Relaxed crystal structures

NdMg (Pm-3m), relaxed in r2SCAN:
{"group": "Pm-3m", "cell": {"a": 3.895}, "sites": [["Nd", "1a", 0, 0, 0], ["Mg", "1b", 0.5, 0.5, 0.5]]}

NdCd (Pm-3m), relaxed in PBEsol:
{"group": "Pm-3m", "cell": {"a": 3.783}, "sites": [["Nd", "1a", 0, 0, 0], ["Cd", "1b", 0.5, 0.5, 0.5]]}

NdHg (Pm-3m), relaxed in r2SCAN:
{"group": "Pm-3m", "cell": {"a": 3.812}, "sites": [["Nd", "1a", 0, 0, 0], ["Hg", "1b", 0.5, 0.5, 0.5]]}

LiNd (Pm-3m), relaxed in r2SCAN:
{"group": "Pm-3m", "cell": {"a": 3.845}, "sites": [["Nd", "1a", 0, 0, 0], ["Li", "1b", 0.5, 0.5, 0.5]]}

NdAc (P4/mmm), relaxed in r2SCAN:
{"group": "P4/mmm", "cell": {"a": 3.923, "c": 5.224}, "sites": [["Nd", "1a", 0, 0, 0], ["Ac", "1d", 0.5, 0.5, 0.5]]}

NdTl (Pm-3m), relaxed in r2SCAN:
{"group": "Pm-3m", "cell": {"a": 3.888}, "sites": [["Nd", "1a", 0, 0, 0], ["Tl", "1b", 0.5, 0.5, 0.5]]}
